Relaxed structures: Ibam SiSe2(110) on P63/mmc MgMoN2(10-12)

2 cells of SiSe2(110) on 2 of MgMoN2(10-12), with [001] along [1-210]; the film is strained by +2.5% and −0.7% in the plane and −0.2% along its normal. The learned potential PET-MAD placed the film on the substrate, for up to three pairs of terminations. DFT then relaxed up to 6 Å on each side of the interface, with the rest of the substrate held and the rest of the film rigid, and the same atoms of each slab alone.

The interface (40 Mg, 40 Mo, 80 N, 32 Se and 16 Si atoms), relaxed in r2SCAN+rVV10:
208
Lattice="5.8126 0 0 0 11.6483 0 0 0 56" pbc="T T F"
N 1.452 8.853 6.528
N 4.358 8.853 6.528
N 0 0.19 7.506
N 2.906 0.19 7.506
Mo 1.456 10.308 7.518
Mo 4.362 10.308 7.518
Mg 0 7.703 7.593
Mg 2.906 7.703 7.593
Mg 1.454 1.771 7.679
Mg 4.36 1.771 7.679
N 0.001 3.385 7.871
N 2.908 3.385 7.871
Mo 1.46 4.795 8.292
Mo 4.366 4.795 8.292
N 0 9.605 8.844
N 2.907 9.605 8.844
N 1.455 6.783 8.998
N 4.362 6.783 8.998
Mo 0.002 11.52 9.737
Mo 2.908 11.52 9.737
N 1.455 1.378 9.869
N 4.362 1.378 9.869
Mg 0.003 2.894 10.035
Mg 2.909 2.894 10.035
Mg 1.454 8.72 10.053
Mg 4.361 8.72 10.053
N 1.455 4.501 10.223
N 4.361 4.501 10.223
Mo 0.002 6.049 10.395
Mo 2.908 6.049 10.395
N 1.453 10.711 11.02
N 4.359 10.711 11.02
N 0.001 7.923 11.376
N 2.908 7.923 11.376
Mo 1.453 0.941 11.935
Mo 4.359 0.941 11.935
N 0 2.469 12.125
N 2.906 2.469 12.125
Mg 1.453 4.035 12.305
Mg 4.359 4.035 12.305
Mg 0 9.859 12.305
Mg 2.906 9.859 12.305
N 0 5.6 12.485
N 2.906 5.6 12.485
Mo 1.453 7.128 12.683
Mo 4.359 7.128 12.683
N 0 0.138 13.242
N 2.906 0.138 13.242
N 1.453 9.018 13.638
N 4.359 9.018 13.638
Mo 0 2.029 14.196
Mo 2.906 2.029 14.196
N 1.453 3.557 14.394
N 4.359 3.557 14.394
Mg 0 5.122 14.575
Mg 2.906 5.122 14.575
Mg 1.453 10.946 14.575
Mg 4.359 10.946 14.575
N 1.453 6.688 14.755
N 4.359 6.688 14.755
Mo 0 8.216 14.953
Mo 2.906 8.216 14.953
N 1.453 1.226 15.511
N 4.359 1.226 15.511
N 0 10.106 15.908
N 2.906 10.106 15.908
Mo 1.453 3.116 16.466
Mo 4.359 3.116 16.466
N 0 4.644 16.664
N 2.906 4.644 16.664
Mg 0 0.386 16.845
Mg 2.906 0.386 16.845
Mg 1.453 6.21 16.845
Mg 4.359 6.21 16.845
N 0 7.775 17.025
N 2.906 7.775 17.025
Mo 1.453 9.303 17.223
Mo 4.359 9.303 17.223
N 0 2.314 17.781
N 2.906 2.314 17.781
N 1.453 11.194 18.177
N 4.359 11.194 18.177
Mo 0 4.204 18.736
Mo 2.906 4.204 18.736
N 1.453 5.732 18.934
N 4.359 5.732 18.934
Mg 1.453 1.473 19.114
Mg 4.359 1.473 19.114
Mg 0 7.298 19.114
Mg 2.906 7.298 19.114
N 1.453 8.863 19.294
N 4.359 8.863 19.294
Mo 0 10.391 19.492
Mo 2.906 10.391 19.492
N 1.453 3.401 20.051
N 4.359 3.401 20.051
N 0 0.633 20.447
N 2.906 0.633 20.447
Mo 1.453 5.292 21.006
Mo 4.359 5.292 21.006
N 0 6.82 21.204
N 2.906 6.82 21.204
Mg 0 2.561 21.384
Mg 2.906 2.561 21.384
Mg 1.453 8.385 21.384
Mg 4.359 8.385 21.384
N 0 9.951 21.564
N 2.906 9.951 21.564
Mo 1.453 11.479 21.762
Mo 4.359 11.479 21.762
N 0 4.489 22.321
N 2.906 4.489 22.321
N 1.453 1.721 22.717
N 4.359 1.721 22.717
Mo 0 6.38 23.276
Mo 2.906 6.38 23.276
N 1.453 7.908 23.474
N 4.359 7.908 23.474
Mg 1.453 3.649 23.654
Mg 4.359 3.649 23.654
Mg 0 9.473 23.654
Mg 2.906 9.473 23.654
N 1.453 11.037 23.825
N 4.36 11.037 23.825
Mo 0 0.912 24.018
Mo 2.906 0.911 24.016
N 1.453 5.59 24.587
N 4.359 5.59 24.587
N 0 2.794 24.948
N 2.906 2.791 24.946
Mo 1.458 7.468 25.575
Mo 4.355 7.468 25.575
N 0 9.008 25.743
N 2.906 9.016 25.758
Mg 0 4.793 25.92
Mg 2.906 4.786 25.916
Mg 1.458 10.607 25.946
Mg 4.354 10.607 25.946
N 0 0.481 26.089
N 2.906 0.483 26.089
Mo 1.453 1.984 26.24
Mo 4.36 1.984 26.24
N 0 6.733 26.943
N 2.906 6.704 26.963
N 1.452 3.905 27.136
N 4.36 3.905 27.135
Mo 0 8.711 27.704
Mo 2.907 8.65 27.751
N 1.439 10.117 28.068
N 4.373 10.117 28.067
Mg 0 0.069 28.307
Mg 2.906 0.056 28.312
N 1.456 1.662 28.396
N 4.356 1.662 28.396
Mo 0 3.2 28.442
Mo 2.907 3.18 28.427
Mg 1.462 5.84 28.397
Mg 4.35 5.84 28.397
N 5.812 4.726 29.352
N 2.905 4.593 29.472
Se 2.908 7.88 30.417
Se 0.005 1.801 31.092
Se 0.003 5.949 32.144
Si 1.427 7.709 32.202
Si 4.39 7.709 32.202
Se 0.002 9.49 32.273
Se 2.911 11.527 32.263
Si 1.471 1.565 32.812
Si 4.352 1.564 32.813
Se 2.912 3.28 33.197
Se 2.909 7.534 33.925
Se 0.006 1.211 34.53
Se 0.027 5.184 35.965
Se 2.934 11.008 35.965
Se 2.931 3.142 37.215
Se 0.025 8.967 37.215
Si 1.478 4.83 37.689
Si 4.387 4.83 37.688
Si 1.481 10.654 37.688
Si 4.384 10.655 37.689
Se 0.027 0.693 38.162
Se 2.933 6.518 38.162
Se 0.026 4.484 39.414
Se 2.933 10.308 39.414
Se 2.934 2.618 41.055
Se 0.027 8.442 41.055
Se 0.025 0.576 42.305
Se 2.931 6.4 42.305
Si 1.481 2.263 42.778
Si 4.384 2.264 42.779
Si 1.478 8.088 42.779
Si 4.387 8.087 42.778
Se 0.027 3.951 43.252
Se 2.933 9.775 43.252
Se 2.933 1.917 44.504
Se 0.026 7.742 44.504
Se 2.937 5.731 46.133
Se 0.03 11.555 46.133
Se 0.028 3.669 47.461
Se 2.935 9.493 47.461
Si 1.481 5.383 47.852
Si 4.387 5.38 47.854
Si 1.48 11.205 47.854
Si 4.387 11.207 47.852
Se 2.933 1.262 48.282
Se 0.027 7.086 48.282
Se 2.934 5.041 49.571
Se 0.028 10.865 49.571

The strained slab of Ibam SiSe2(110) alone (32 Se and 16 Si atoms), relaxed in r2SCAN+rVV10:
48
Lattice="5.8126 0 0 0 11.6483 0 0 0 32" pbc="T T F"
Se 0.065 2.064 6.674
Se 2.97 7.89 6.676
Se 2.971 0.013 7.951
Se 0.064 5.838 7.95
Si 1.516 1.714 8.389
Si 4.425 1.715 8.389
Si 1.518 7.539 8.391
Si 4.422 7.538 8.391
Se 2.97 3.427 8.79
Se 0.063 9.25 8.793
Se 0.064 1.359 10.114
Se 2.969 7.182 10.115
Se 0.047 5.174 11.728
Se 2.953 10.998 11.728
Se 2.951 3.132 12.979
Se 0.044 8.956 12.979
Si 1.497 4.82 13.452
Si 4.406 4.819 13.451
Si 1.5 10.643 13.451
Si 4.403 10.644 13.452
Se 0.046 0.683 13.925
Se 2.952 6.507 13.925
Se 0.046 4.473 15.177
Se 2.952 10.298 15.177
Se 2.953 2.607 16.818
Se 0.047 8.431 16.818
Se 0.044 0.566 18.069
Se 2.951 6.39 18.069
Si 1.5 2.253 18.542
Si 4.403 2.254 18.543
Si 1.497 8.078 18.543
Si 4.406 8.077 18.542
Se 0.046 3.941 19.015
Se 2.952 9.765 19.015
Se 2.952 1.907 20.267
Se 0.046 7.731 20.267
Se 2.956 5.72 21.896
Se 0.05 11.544 21.896
Se 0.048 3.659 23.225
Se 2.954 9.483 23.225
Si 1.5 5.372 23.616
Si 4.406 5.37 23.618
Si 1.5 11.194 23.618
Si 4.406 11.197 23.616
Se 2.952 1.252 24.046
Se 0.046 7.076 24.046
Se 2.953 5.03 25.335
Se 0.047 10.855 25.335
